Relaxed structures from a DFT study of Sb on Se's site at the coherent twin boundary on (111) in ZnSe (F-43m)

They can include metastable forms and reference structures, such as a clean host or a free molecule. Learned potentials proposed many of the starting structures, and made any amorphous part.

A guest at one site (SbSe119Zn120, charge -1), relaxed in r2SCAN:
240
Lattice="12.0207 -6.9402 0 0 13.8803 0 0 0 32.7394" pbc="T T T"
Zn 10.015 -3.484 -0.001
Zn 3.996 0.01 -0.001
Zn 2.007 3.456 -0.001
Zn 10.031 3.475 -0.001
Zn 8.025 6.95 -0.001
Zn 1.99 10.415 -0.001
Se 6.021 -3.476 2.444
Se 9.999 -3.419 2.447
Sb 0 0 2.444
Se 4.062 -0.009 2.447
Se 8.014 0 2.435
Se 9.982 3.428 2.447
Se 2.023 3.522 2.447
Se 6.001 3.464 2.444
Se 4.007 6.94 2.435
Se 7.96 6.931 2.447
Se 0 6.953 2.444
Se 2.039 10.368 2.447
Zn 8.032 -4.637 3.247
Zn 3.989 2.304 3.247
Zn 0 9.275 3.246
Zn 2.046 -1.18 3.275
Zn 6.036 -1.166 3.255
Zn 10.014 -1.131 3.255
Zn 7.994 2.296 3.255
Zn 0.001 2.362 3.275
Zn 2.008 5.81 3.256
Zn 5.986 5.775 3.255
Zn 9.975 5.759 3.275
Zn 4.028 9.237 3.255
Se 8.021 -4.631 5.714
Se 6.02 -1.166 5.721
Se 10.022 -1.144 5.721
Se 4 2.31 5.715
Se 8.001 2.311 5.721
Se 2 5.796 5.721
Se 6.002 5.774 5.721
Se 0 9.262 5.714
Se 4.02 9.251 5.721
Se 2.041 -1.177 5.76
Se 0 2.356 5.76
Se 9.981 5.763 5.76
Zn 10.032 -5.791 6.522
Zn 8.026 -2.317 6.529
Zn 1.99 1.149 6.523
Zn 6.002 1.149 6.529
Zn 10.015 1.169 6.529
Zn 3.996 4.624 6.529
Zn 2.007 8.109 6.528
Zn 6.019 8.089 6.528
Zn 0 11.584 6.522
Zn 4.024 -2.323 6.565
Zn 0 4.647 6.566
Zn 7.997 4.617 6.566
Se 10.019 -5.784 9.003
Se 4.019 -2.32 9.03
Se 8.02 -2.314 9.002
Se 2.003 1.156 9.004
Se 6.007 1.153 9.002
Se 10.016 1.162 9.002
Se 0 4.641 9.03
Se 4.002 4.626 9.002
Se 8.002 4.62 9.03
Se 2.006 8.103 9.002
Se 6.015 8.093 9.002
Se 0 11.568 9.003
Zn 8.019 -4.629 9.812
Zn 2.004 -1.157 9.81
Zn 6.021 -1.158 9.82
Zn 10.014 -1.147 9.821
Zn 0 2.314 9.81
Zn 4.003 2.311 9.812
Zn 8.008 2.306 9.82
Zn 2.008 5.793 9.821
Zn 6.001 5.783 9.82
Zn 10.017 5.783 9.81
Zn 4.013 9.246 9.82
Zn 0 9.259 9.812
Se 8.014 -4.626 12.274
Se 2.004 -1.156 12.274
Se 6.014 -1.156 12.281
Se 10.015 -1.154 12.281
Se 0 2.314 12.274
Se 4.008 2.314 12.274
Se 8.014 2.31 12.281
Se 2.006 5.786 12.281
Se 6.008 5.785 12.281
Se 10.018 5.784 12.274
Se 0.001 9.254 12.274
Se 4.008 9.251 12.28
Zn 6.012 -3.47 13.086
Zn 10.018 -3.47 13.084
Zn 0 0 13.084
Zn 4.007 0 13.084
Zn 8.014 0 13.095
Zn 2.003 3.47 13.084
Zn 6.01 3.47 13.086
Zn 10.018 3.471 13.084
Zn 0 6.941 13.086
Zn 4.007 6.94 13.095
Zn 8.015 6.94 13.084
Zn 2.004 10.411 13.084
Se 6.011 -3.47 15.544
Se 10.018 -3.47 15.543
Se 0 0 15.543
Se 4.007 0 15.543
Se 2.004 3.47 15.543
Se 6.011 3.47 15.544
Se 10.018 3.471 15.542
Se 0 6.941 15.544
Se 8.015 6.94 15.543
Se 2.004 10.411 15.542
Se 8.014 0 15.55
Se 4.007 6.94 15.55
Zn 10.018 -5.783 16.357
Zn 4.007 -2.313 16.357
Zn 8.015 -2.315 16.358
Zn 2.004 1.157 16.357
Zn 6.009 1.157 16.358
Zn 10.019 1.158 16.358
Zn 0 4.627 16.357
Zn 4.007 4.625 16.358
Zn 8.014 4.627 16.357
Zn 2.003 8.098 16.358
Zn 6.012 8.097 16.358
Zn 0 11.567 16.357
Se 10.018 -5.783 18.811
Se 4.008 -2.313 18.811
Se 8.014 -2.314 18.811
Se 2.004 1.157 18.811
Se 6.01 1.157 18.812
Se 10.018 1.157 18.811
Se 0 4.627 18.811
Se 4.007 4.626 18.811
Se 8.014 4.627 18.811
Se 2.003 8.098 18.811
Se 6.012 8.097 18.811
Se 0 11.567 18.81
Zn 8.015 -4.627 19.63
Zn 2.004 -1.156 19.628
Zn 6.011 -1.156 19.628
Zn 10.017 -1.156 19.628
Zn 0 2.314 19.628
Zn 4.007 2.313 19.63
Zn 8.014 2.313 19.628
Zn 2.004 5.784 19.628
Zn 6.01 5.784 19.628
Zn 10.018 5.784 19.628
Zn 0 9.254 19.63
Zn 4.007 9.253 19.628
Se 8.013 -4.626 22.079
Se 2.004 -1.157 22.077
Se 6.012 -1.155 22.077
Se 10.016 -1.156 22.077
Se 0 2.314 22.077
Se 4.009 2.314 22.079
Se 8.015 2.312 22.077
Se 2.005 5.784 22.077
Se 6.01 5.785 22.077
Se 10.017 5.784 22.077
Se 0 9.252 22.079
Se 4.007 9.252 22.077
Zn 6.007 -3.468 22.903
Zn 10.017 -3.469 22.904
Zn 0 0 22.906
Zn 4.008 0 22.904
Zn 8.014 0 22.91
Zn 2.004 3.471 22.904
Zn 6.014 3.472 22.903
Zn 10.017 3.47 22.904
Zn 0 6.937 22.903
Zn 4.007 6.94 22.91
Zn 8.013 6.94 22.904
Zn 2.004 10.41 22.904
Se 6.002 -3.465 25.353
Se 10.016 -3.47 25.355
Se 0 0 25.356
Se 4.008 0.002 25.355
Se 8.014 0 25.363
Se 2.006 3.47 25.355
Se 6.02 3.476 25.353
Se 10.019 3.469 25.355
Se 0 6.93 25.353
Se 4.007 6.94 25.363
Se 8.013 6.942 25.355
Se 2.003 10.409 25.355
Zn 8.005 -4.621 26.172
Zn 2.005 -1.157 26.183
Zn 6.008 -1.154 26.191
Zn 10.017 -1.16 26.191
Zn 0 2.315 26.183
Zn 4.016 2.319 26.172
Zn 8.018 2.314 26.191
Zn 2.005 5.78 26.191
Zn 6.013 5.786 26.191
Zn 10.016 5.783 26.183
Zn 0 9.243 26.172
Zn 4.004 9.255 26.191
Se 7.995 -4.616 28.609
Se 2.003 -1.156 28.621
Se 6.006 -1.153 28.634
Se 10.017 -1.163 28.634
Se 0 2.313 28.621
Se 4.026 2.325 28.609
Se 8.02 2.316 28.634
Se 2.005 5.777 28.634
Se 6.016 5.787 28.634
Se 10.018 5.784 28.621
Se 0 9.232 28.609
Se 4.001 9.256 28.634
Zn 9.997 -5.771 29.431
Zn 2.025 1.169 29.431
Zn 0 11.543 29.431
Zn 4 -2.309 29.466
Zn 8.008 -2.312 29.461
Zn 6.014 1.162 29.461
Zn 10.02 1.151 29.461
Zn 0 4.618 29.466
Zn 4.013 4.628 29.461
Zn 8.022 4.631 29.467
Zn 2.001 8.091 29.461
Zn 6.007 8.102 29.461
Se 9.994 -5.77 31.853
Se 4.001 -2.309 31.911
Se 8.01 -2.313 31.904
Se 2.027 1.17 31.853
Se 6.013 1.16 31.904
Se 10.02 1.153 31.904
Se 0 4.62 31.911
Se 4.011 4.627 31.904
Se 8.02 4.631 31.911
Se 2.002 8.094 31.904
Se 6.009 8.101 31.904
Se 0 11.54 31.853
Zn 6.004 -3.466 32.732
Zn 0 0 32.677
Zn 8.014 0 32.723
Zn 6.017 3.474 32.732
Zn 0 6.933 32.731
Zn 4.007 6.94 32.723

A guest at one site (SbSe119Zn120, charge -1), relaxed in r2SCAN:
240
Lattice="12.0207 -6.9402 0 0 13.8803 0 0 0 32.7394" pbc="T T T"
Se 6.01 -3.469 2.438
Se 10.017 -3.47 2.438
Se 0 0 2.437
Se 4.007 0.001 2.438
Se 8.014 0 2.433
Se 2.004 3.47 2.438
Se 6.011 3.471 2.438
Se 10.018 3.47 2.438
Se 0 6.939 2.438
Se 4.007 6.94 2.433
Se 8.014 6.941 2.438
Se 2.003 10.41 2.438
Zn 8.013 -4.626 3.26
Zn 2.004 -1.157 3.26
Zn 6.012 -1.155 3.258
Zn 10.016 -1.156 3.258
Zn 0 2.313 3.26
Zn 4.008 2.314 3.26
Zn 8.014 2.311 3.258
Zn 2.006 5.784 3.258
Zn 6.009 5.785 3.258
Zn 10.018 5.784 3.26
Zn 0 9.252 3.26
Zn 4.007 9.252 3.258
Se 8.012 -4.625 5.706
Se 2.005 -1.158 5.704
Se 6.016 -1.155 5.703
Se 10.013 -1.153 5.703
Se 0 2.315 5.704
Se 4.009 2.315 5.706
Se 8.013 2.308 5.703
Se 2.008 5.787 5.703
Se 6.006 5.785 5.703
Se 10.016 5.783 5.705
Se 4.008 9.248 5.703
Se 0 9.251 5.706
Zn 10.015 -5.782 6.535
Zn 4.014 -2.317 6.524
Zn 8.015 -2.314 6.542
Zn 2.006 1.158 6.535
Zn 6.009 1.156 6.543
Zn 10.018 1.158 6.542
Zn 0 4.635 6.523
Zn 4.006 4.626 6.543
Zn 8.007 4.623 6.523
Zn 2.004 8.098 6.543
Zn 6.012 8.096 6.542
Zn 0 11.564 6.535
Se 10.019 -5.784 8.98
Se 4.026 -2.324 8.967
Se 8.02 -2.315 8.992
Se 2.003 1.156 8.98
Se 6.006 1.153 8.992
Se 10.017 1.163 8.992
Se 0 4.649 8.967
Se 4.002 4.625 8.992
Se 7.995 4.616 8.967
Se 2.005 8.103 8.992
Se 6.015 8.093 8.992
Se 0 11.568 8.98
Zn 8.021 -4.631 9.826
Zn 2.025 -1.169 9.792
Zn 6.014 -1.161 9.822
Zn 10.02 -1.151 9.822
Zn 0 2.338 9.792
Zn 4 2.309 9.826
Zn 8.008 2.313 9.822
Zn 2.001 5.789 9.822
Zn 6.007 5.779 9.822
Zn 9.996 5.771 9.792
Zn 0 9.262 9.826
Zn 4.013 9.253 9.822
Se 2.027 -1.17 12.213
Se 0 2.34 12.213
Se 9.995 5.77 12.213
Se 8.02 -4.63 12.269
Se 6.012 -1.16 12.264
Se 10.019 -1.153 12.264
Se 4.001 2.31 12.27
Se 8.01 2.314 12.264
Se 2.002 5.787 12.264
Se 6.009 5.78 12.263
Se 0 9.261 12.269
Se 4.011 9.254 12.264
Zn 0 0 13.037
Zn 6.017 -3.474 13.09
Zn 10.031 -3.475 13.097
Zn 3.996 -0.009 13.098
Zn 8.014 0 13.082
Zn 1.99 3.465 13.098
Zn 6.004 3.466 13.09
Zn 10.015 3.484 13.097
Zn 0 6.948 13.09
Zn 4.007 6.94 13.082
Zn 8.025 6.931 13.098
Zn 2.006 10.425 13.097
Se 6 -3.464 15.541
Se 9.982 -3.429 15.545
Sb 0 0 15.543
Se 4.061 0.01 15.545
Se 8.014 0 15.533
Se 9.999 3.419 15.545
Se 2.039 3.512 15.545
Se 6.021 3.476 15.542
Se 0 6.928 15.541
Se 4.007 6.941 15.533
Se 7.96 6.95 15.545
Se 2.022 10.359 15.545
Zn 3.988 -2.303 16.343
Zn 0 4.605 16.343
Zn 8.032 4.637 16.343
Zn 9.975 -5.76 16.375
Zn 7.994 -2.296 16.353
Zn 10.013 1.13 16.353
Zn 2.046 1.181 16.374
Zn 6.035 1.166 16.353
Zn 4.027 4.644 16.353
Zn 2.008 8.071 16.353
Zn 5.986 8.106 16.353
Zn 0 11.519 16.375
Se 3.999 -2.309 18.811
Se 8.001 -2.31 18.819
Se 10.021 1.144 18.819
Se 6.02 1.166 18.819
Se 0 4.617 18.811
Se 4.02 4.63 18.819
Se 8.022 4.632 18.811
Se 2 8.084 18.819
Se 6.001 8.107 18.819
Se 9.981 -5.762 18.86
Se 2.04 1.178 18.86
Se 0 11.525 18.86
Zn 10.016 -1.169 19.62
Zn 1.989 -1.148 19.616
Zn 6 -1.149 19.62
Zn 0 2.297 19.616
Zn 8.025 2.318 19.62
Zn 2.005 5.771 19.62
Zn 6.021 5.791 19.62
Zn 10.032 5.792 19.616
Zn 3.995 9.258 19.62
Zn 7.996 -4.617 19.657
Zn 4.025 2.324 19.657
Zn 0 9.233 19.657
Se 7.999 -4.618 22.116
Se 2.004 -1.157 22.091
Se 6.006 -1.153 22.087
Se 10.016 -1.162 22.087
Se 0 2.314 22.092
Se 4.022 2.322 22.116
Se 8.02 2.315 22.087
Se 2.005 5.778 22.087
Se 6.015 5.787 22.087
Se 10.017 5.783 22.092
Se 0 9.237 22.116
Se 4.001 9.255 22.087
Zn 5.997 -3.462 22.913
Zn 10.018 -3.474 22.906
Zn 0 0 22.902
Zn 4.003 0.001 22.906
Zn 8.014 0 22.898
Zn 2.003 3.466 22.906
Zn 6.024 3.478 22.913
Zn 10.02 3.473 22.906
Zn 0 6.924 22.913
Zn 4.007 6.94 22.898
Zn 8.018 6.941 22.906
Zn 2.001 10.413 22.906
Se 6.005 -3.467 25.379
Se 10.017 -3.471 25.374
Se 0 0 25.372
Se 4.007 0 25.374
Se 8.014 0 25.369
Se 2.004 3.47 25.374
Se 6.015 3.473 25.379
Se 10.018 3.47 25.374
Se 0 6.934 25.379
Se 4.007 6.94 25.369
Se 8.014 6.941 25.374
Se 2.003 10.41 25.374
Zn 8.012 -4.626 26.183
Zn 2.003 -1.156 26.185
Zn 6.01 -1.153 26.186
Zn 10.015 -1.159 26.187
Zn 0 2.313 26.185
Zn 4.009 2.314 26.183
Zn 8.017 2.312 26.186
Zn 2.006 5.782 26.186
Zn 6.011 5.787 26.186
Zn 10.018 5.784 26.185
Zn 0 9.252 26.183
Zn 4.004 9.252 26.186
Se 8.014 -4.627 28.641
Se 2.003 -1.157 28.642
Se 6.011 -1.156 28.643
Se 10.016 -1.157 28.643
Se 0 2.313 28.642
Se 4.007 2.314 28.641
Se 8.014 2.313 28.643
Se 2.004 5.783 28.643
Se 6.01 5.784 28.643
Se 10.018 5.784 28.642
Se 0 9.253 28.641
Se 4.006 9.253 28.643
Zn 10.017 -5.783 29.456
Zn 4.007 -2.313 29.455
Zn 8.013 -2.314 29.456
Zn 2.004 1.157 29.456
Zn 6.01 1.158 29.456
Zn 10.018 1.157 29.456
Zn 0 4.627 29.455
Zn 4.007 4.626 29.456
Zn 8.014 4.627 29.455
Zn 2.003 8.097 29.456
Zn 6.011 8.098 29.456
Zn 0 11.566 29.456
Se 10.017 -5.783 31.909
Se 4.007 -2.313 31.909
Se 8.014 -2.314 31.909
Se 2.004 1.157 31.909
Se 6.01 1.157 31.909
Se 10.018 1.157 31.909
Se 0 4.626 31.909
Se 4.007 4.626 31.909
Se 8.014 4.627 31.909
Se 2.003 8.097 31.909
Se 6.011 8.097 31.909
Se 0 11.567 31.909
Zn 6.01 -3.47 32.728
Zn 10.017 -3.47 32.728
Zn 0 0 32.727
Zn 4.007 0 32.728
Zn 8.014 0 32.724
Zn 2.004 3.47 32.728
Zn 6.011 3.47 32.728
Zn 10.018 3.47 32.728
Zn 0 6.94 32.728
Zn 4.007 6.94 32.724
Zn 8.014 6.94 32.728
Zn 2.003 10.41 32.728
